Relaxed structures: In0.5625Ga0.4375As/In0.75Al0.25As0.25P0.75 on InP(001)

Each layer is strained to the substrate's lattice, and an alloy is one quasirandom cell.

Bulk In0.75Al0.25As0.25P0.75, strained in its (001) plane (4 Al, 4 As, 12 In and 12 P atoms), relaxed in r2SCAN+rVV10:
32
Lattice="8.3226 0 0 0 8.3226 0 0 0 11.5136" pbc="T T T"
Al 4.209 0.032 0.748
In 8.282 0.03 0.81
In 4.171 4.128 0.787
Al 8.314 4.12 0.863
As 2.196 0.1 2.18
P 6.128 0.105 2.186
P 1.996 4.057 2.181
P 6.327 4.057 2.186
Al 6.233 2.09 3.542
In 6.236 6.235 3.539
Al 2.081 2.123 3.582
In 2.08 6.202 3.582
P 4.17 2.117 4.826
P 8.307 2.085 4.831
P 4.173 6.222 5.001
P 8.306 6.237 5.007
In 4.199 0.046 6.356
In 8.281 0.041 6.382
In 4.169 4.126 6.411
In 8.315 4.121 6.43
As 2.083 0.005 7.891
P 6.235 0.008 7.889
P 2.103 4.154 7.894
P 6.221 4.153 7.894
In 2.129 2.117 9.405
In 6.2 2.083 9.356
In 2.126 6.203 9.423
In 6.202 6.238 9.371
P 4.181 1.987 10.893
As 8.31 2.195 10.88
As 8.308 6.122 10.945
P 4.182 6.332 10.949

A superlattice of the two layers (8 Al, 29 As, 11 Ga, 29 In and 19 P atoms), relaxed in r2SCAN:
96
Lattice="8.3226 0 0 0 8.3226 0 0 0 34.9904" pbc="T T T"
In 4.176 0.035 0.735
Ga 4.189 4.141 0.726
In 8.29 4.128 0.673
In 8.3 0.037 0.75
As 2.16 4.212 2.13
As 6.16 4.133 2.222
As 2.08 8.256 2.302
As 6.234 0.029 2.374
Ga 2.092 6.176 3.625
Ga 6.226 6.19 3.637
In 2.092 2.133 3.729
Ga 6.223 2.136 3.703
As 4.16 6.148 5.028
As 8.319 6.139 5.009
As 4.274 2.175 5.185
As 8.205 2.181 5.162
Ga 4.198 4.209 6.561
Ga 8.283 4.207 6.557
In 4.198 8.276 6.581
In 8.279 8.278 6.584
As 2.082 4.171 7.881
As 6.238 4.272 8.003
As 2.088 0.008 8.098
As 6.226 8.218 8.218
In 6.225 2.146 9.594
In 2.107 2.156 9.584
In 2.106 6.182 9.574
Ga 6.229 6.18 9.58
As 8.222 6.198 11.001
As 0.008 2.105 11.138
As 4.274 6.132 11.091
As 4.164 2.197 11.229
Ga 4.206 4.214 12.649
In 4.206 8.279 12.638
In 8.283 8.265 12.606
In 8.296 4.204 12.685
As 2.202 4.293 14.094
As 2.067 8.184 14.148
As 6.135 4.179 14.199
As 6.263 8.306 14.275
In 2.103 2.089 15.532
Ga 6.224 2.103 15.578
Ga 2.106 6.225 15.632
Ga 6.227 6.218 15.641
As 4.254 1.978 17.027
As 8.236 2.207 16.983
As 0.002 6.112 17.01
As 4.171 6.331 17.054
In 8.27 0.022 18.429
Al 4.23 0.024 18.504
In 4.171 4.131 18.512
Al 8.306 4.125 18.516
As 2.165 0.106 19.867
P 6.164 0.091 19.909
P 1.972 4.053 19.876
P 6.345 4.067 19.894
Al 2.066 2.124 21.295
Al 6.248 2.093 21.258
In 2.064 6.205 21.289
In 6.25 6.23 21.281
P 4.168 2.116 22.543
P 8.308 2.086 22.575
P 4.163 6.22 22.722
P 8.314 6.235 22.759
In 4.194 0.045 24.096
In 8.281 0.043 24.137
In 4.164 4.125 24.154
In 8.318 4.12 24.189
P 6.23 0.008 25.647
As 2.085 0.006 25.654
P 2.105 4.152 25.663
P 6.217 4.152 25.658
In 6.201 2.08 27.134
In 6.203 6.24 27.149
In 2.123 2.114 27.185
In 2.12 6.206 27.203
P 4.178 1.987 28.676
As 8.308 2.188 28.682
As 8.305 6.131 28.749
P 4.18 6.333 28.734
Al 4.206 0.035 30.054
In 4.17 4.126 30.094
In 8.286 0.033 30.164
Al 8.311 4.118 30.184
As 2.223 0.102 31.532
P 6.1 0.113 31.522
P 1.999 4.058 31.505
P 6.32 4.054 31.512
Al 2.103 2.139 32.932
Al 6.208 2.097 32.895
In 2.109 6.191 32.933
In 6.205 6.236 32.869
P 8.309 2.056 34.14
P 4.166 2.2 34.256
P 8.294 6.27 34.3
P 4.186 6.135 34.414
